Relaxed crystal structures

TiZnAl2 (P4/mmm), relaxed in r2SCAN+rVV10:
{"group": "P4/mmm", "cell": {"a": 3.938, "c": 3.854}, "sites": [["Ti", "1a", 0, 0, 0], ["Zn", "1c", 0.5, 0.5, 0], ["Al", "2e", 0, 0.5, 0.5]]}

ZnAl2Si (P4/mmm), relaxed in r2SCAN+rVV10:
{"group": "P4/mmm", "cell": {"a": 4.04, "c": 3.704}, "sites": [["Si", "1a", 0, 0, 0], ["Zn", "1c", 0.5, 0.5, 0], ["Al", "2e", 0, 0.5, 0.5]]}

Sc3Zn2Al (Cmmm), relaxed in r2SCAN+rVV10:
{"group": "Cmmm", "cell": {"a": 4.719, "b": 14.177, "c": 3.332}, "sites": [["Sc", "2a", 0, 0, 0], ["Sc", "4i", 0, 0.3292, 0], ["Zn", "4j", 0, 0.1629, 0.5], ["Al", "2c", 0.5, 0, 0.5]]}

Sc3Zn2Al (Cmmm), relaxed in PBEsol:
{"group": "Cmmm", "cell": {"a": 4.693, "b": 14.098, "c": 3.314}, "sites": [["Sc", "2a", 0, 0, 0], ["Sc", "4i", 0, 0.3294, 0], ["Zn", "4j", 0, 0.1631, 0.5], ["Al", "2c", 0.5, 0, 0.5]]}

Sr2Au9Zn3 (C222), relaxed in r2SCAN+rVV10:
{"group": "C222", "cell": {"a": 5.303, "b": 10.066, "c": 9.967}, "sites": [["Sr", "4k", 0.25, 0.25, 0.2447], ["Au", "2a", 0, 0, 0], ["Au", "4k", 0.25, 0.25, 0.5477], ["Au", "4k", 0.25, 0.25, 0.9394], ["Au", "8l", 0.2474, 0.4482, 0.741], ["Zn", "2b", 0, 0.5, 0], ["Zn", "2c", 0.5, 0, 0.5], ["Zn", "2d", 0, 0, 0.5]]}

Ca2LaZn (I4/mmm), relaxed in r2SCAN+rVV10:
{"group": "I4/mmm", "cell": {"a": 5.3, "c": 18.993}, "sites": [["Ca", "4c", 0, 0.5, 0], ["Ca", "4e", 0, 0, 0.1543], ["La", "4e", 0, 0, 0.3376], ["Zn", "4d", 0, 0.5, 0.25]]}

Ca2LaZn (Cmcm), relaxed in r2SCAN+rVV10:
{"group": "Cmcm", "cell": {"a": 3.81, "b": 13.673, "c": 10.122}, "sites": [["La", "4c", 0, 0.4381, 0.25], ["Ca", "8f", 0, 0.1415, 0.0648], ["Zn", "4c", 0, 0.7598, 0.25]]}

Pd5ZnAl2 (Pbam), relaxed in r2SCAN+rVV10:
{"group": "Pbam", "cell": {"a": 5.36, "b": 10.488, "c": 4.006}, "sites": [["Pd", "2a", 0, 0, 0], ["Pd", "4g", 0.0887, 0.2634, 0], ["Pd", "4h", 0.1946, 0.61, 0.5], ["Zn", "2c", 0, 0.5, 0], ["Al", "4h", 0.1735, 0.8603, 0.5]]}

Ni5ZnAl2 (Pbam), relaxed in r2SCAN+rVV10:
{"group": "Pbam", "cell": {"a": 4.944, "b": 9.83, "c": 3.676}, "sites": [["Ni", "2a", 0, 0, 0], ["Ni", "4g", 0.0483, 0.2509, 0], ["Ni", "4h", 0.2147, 0.6176, 0.5], ["Zn", "2c", 0, 0.5, 0], ["Al", "4h", 0.2029, 0.8642, 0.5]]}

Ca2PrZn (I4/mmm), relaxed in r2SCAN+rVV10:
{"group": "I4/mmm", "cell": {"a": 5.258, "c": 18.865}, "sites": [["Ca", "4c", 0, 0.5, 0], ["Ca", "4e", 0, 0, 0.1536], ["Pr", "4e", 0, 0, 0.3368], ["Zn", "4d", 0, 0.5, 0.25]]}
